Relaxed structures: P4/mmm FePt(100) on Pnma GdGaO3(100)

4 cells of FePt(100) on 1 of GdGaO3(100), with [010] along [001]; the film is strained by +2.2% and −3.1% in the plane and +0.5% along its normal. The learned potential PET-MAD placed the film on the substrate, for up to three pairs of terminations. DFT then relaxed up to 6 Å on each side of the interface, with the rest of the substrate held and the rest of the film rigid, and the same atoms of each slab alone.

The strained slab of P4/mmm FePt(100) alone (20 Fe and 20 Pt atoms), relaxed in r2SCAN+rVV10:
40
Lattice="5.2852 0 0 0 7.5784 0 0 0 25.6" pbc="T T F"
Fe 1.118 0 6.926
Fe 3.761 0 6.926
Fe 1.118 3.789 6.926
Fe 3.761 3.789 6.926
Pt 2.439 1.895 7.987
Pt 5.082 1.895 7.987
Pt 2.439 5.684 7.987
Pt 5.082 5.684 7.987
Fe 1.118 0 9.403
Fe 3.76 0 9.403
Fe 1.118 3.789 9.403
Fe 3.76 3.789 9.403
Pt 2.439 1.894 10.765
Pt 5.082 1.894 10.765
Pt 2.439 5.683 10.765
Pt 5.082 5.683 10.765
Fe 1.118 0 12.115
Fe 3.76 0 12.115
Fe 1.118 3.789 12.115
Fe 3.76 3.789 12.115
Pt 2.439 1.894 13.485
Pt 5.082 1.894 13.485
Pt 2.439 5.683 13.485
Pt 5.082 5.683 13.485
Fe 1.118 0 14.856
Fe 3.76 0 14.856
Fe 1.118 3.789 14.856
Fe 3.76 3.789 14.856
Pt 2.439 1.894 16.227
Pt 5.082 1.894 16.227
Pt 2.439 5.683 16.227
Pt 5.082 5.683 16.227
Fe 1.118 0 17.597
Fe 3.76 0 17.597
Fe 1.118 3.789 17.597
Fe 3.76 3.789 17.597
Pt 2.439 1.894 18.968
Pt 5.082 1.894 18.968
Pt 2.439 5.683 18.968
Pt 5.082 5.683 18.968

The interface (20 Fe, 14 Ga, 14 Gd, 42 O and 20 Pt atoms), relaxed in r2SCAN+rVV10:
110
Lattice="5.2852 0 0 0 7.5784 0 0 0 46.08" pbc="T T F"
O 3.55 0.148 6.801
O 3.549 3.644 6.798
O 0.559 1.896 7.411
Gd 2.801 5.686 7.429
Ga 5.169 0.13 7.766
Ga 5.168 3.662 7.764
O 4.969 5.684 7.762
Gd 2.694 1.897 7.889
O 1.566 4.185 8.731
O 1.566 7.183 8.73
O 4.279 0.395 9.433
O 4.276 3.39 9.43
Gd 0.147 5.684 10.046
O 2.079 1.895 10.201
Ga 2.631 0.022 10.4
Ga 2.631 3.769 10.4
O 3.182 5.684 10.529
Gd 5.202 1.895 10.813
O 1.068 4.203 11.535
O 1.069 7.164 11.536
O 3.69 0.392 12.072
O 3.69 3.397 12.072
Gd 2.554 5.684 12.829
O 0.527 1.895 13.011
Ga 0 0 13.177
Ga 0 3.789 13.177
O 4.758 5.684 13.343
Gd 2.731 1.895 13.525
O 1.595 4.181 14.283
O 1.595 7.186 14.283
O 4.238 0.392 14.836
O 4.238 3.397 14.836
Gd 0.088 5.684 15.594
O 2.115 1.895 15.776
Ga 2.643 0 15.942
Ga 2.643 3.789 15.942
O 3.17 5.684 16.108
Gd 5.197 1.895 16.29
O 1.048 4.181 17.047
O 1.048 7.186 17.047
O 3.69 0.392 17.601
O 3.69 3.397 17.601
Gd 2.554 5.684 18.358
O 0.527 1.895 18.54
Ga 0 0 18.706
Ga 0 3.789 18.706
O 4.758 5.684 18.872
Gd 2.731 1.895 19.054
O 1.595 4.181 19.811
O 1.595 7.186 19.811
O 4.234 0.392 20.368
O 4.234 3.397 20.368
Gd 0.093 5.683 21.114
O 2.133 1.894 21.325
Ga 2.645 0.004 21.465
Ga 2.645 3.784 21.465
O 3.167 5.683 21.628
Gd 5.196 1.895 21.849
O 1.044 4.159 22.538
O 1.045 7.208 22.538
O 3.714 0.4 23.155
O 3.714 3.389 23.156
Gd 2.601 5.683 23.857
O 0.456 1.894 24.126
Ga 0.033 3.846 24.236
Ga 0.033 7.521 24.235
O 4.78 5.684 24.365
Gd 2.693 1.894 24.613
O 1.761 3.989 25.092
O 1.761 7.378 25.091
Pt 4.42 0.094 26.916
Pt 4.42 3.687 26.915
Pt 1.775 3.855 27.11
Pt 1.775 7.504 27.11
Fe 0.432 1.89 28.322
Fe 3.145 1.89 28.321
Fe 3.198 5.679 28.347
Fe 0.408 5.679 28.368
Pt 4.441 3.789 29.747
Pt 4.441 7.569 29.747
Pt 1.799 0.001 29.752
Pt 1.799 3.777 29.752
Fe 0.47 1.889 31.128
Fe 3.129 1.889 31.129
Fe 0.473 5.679 31.134
Fe 3.122 5.679 31.127
Pt 1.799 3.784 32.462
Pt 4.442 3.784 32.462
Pt 1.799 7.573 32.462
Pt 4.442 7.573 32.462
Fe 0.478 1.889 33.833
Fe 3.121 1.889 33.833
Fe 0.478 5.679 33.833
Fe 3.121 5.679 33.833
Pt 1.799 3.784 35.203
Pt 4.442 3.784 35.203
Pt 1.799 7.573 35.203
Pt 4.442 7.573 35.203
Fe 0.478 1.889 36.574
Fe 3.121 1.889 36.574
Fe 0.478 5.679 36.574
Fe 3.121 5.679 36.574
Pt 1.799 3.784 37.944
Pt 4.442 3.784 37.944
Pt 1.799 7.573 37.944
Pt 4.442 7.573 37.944
Fe 0.478 1.889 39.315
Fe 3.121 1.889 39.315
Fe 0.478 5.679 39.315
Fe 3.121 5.679 39.315

The strained slab of P4/mmm FePt(100) alone (20 Fe and 20 Pt atoms), relaxed in r2SCAN+rVV10:
40
Lattice="5.2852 0 0 0 7.5784 0 0 0 25.6" pbc="T T F"
Pt 1.82 3.773 6.761
Pt 4.463 3.773 6.761
Pt 1.82 7.562 6.761
Pt 4.463 7.562 6.761
Fe 0.499 1.878 8.016
Fe 3.142 1.878 8.016
Fe 0.499 5.668 8.016
Fe 3.142 5.668 8.016
Pt 1.821 3.773 9.435
Pt 4.463 3.773 9.435
Pt 1.821 7.562 9.435
Pt 4.463 7.562 9.435
Fe 0.499 1.879 10.814
Fe 3.142 1.879 10.814
Fe 0.499 5.668 10.814
Fe 3.142 5.668 10.814
Pt 1.82 3.773 12.115
Pt 4.463 3.773 12.115
Pt 1.82 7.562 12.115
Pt 4.463 7.562 12.115
Fe 0.499 1.879 13.485
Fe 3.141 1.879 13.485
Fe 0.499 5.668 13.485
Fe 3.141 5.668 13.485
Pt 1.82 3.773 14.856
Pt 4.463 3.773 14.856
Pt 1.82 7.562 14.856
Pt 4.463 7.562 14.856
Fe 0.499 1.879 16.227
Fe 3.141 1.879 16.227
Fe 0.499 5.668 16.227
Fe 3.141 5.668 16.227
Pt 1.82 3.773 17.597
Pt 4.463 3.773 17.597
Pt 1.82 7.562 17.597
Pt 4.463 7.562 17.597
Fe 0.499 1.879 18.968
Fe 3.141 1.879 18.968
Fe 0.499 5.668 18.968
Fe 3.141 5.668 18.968
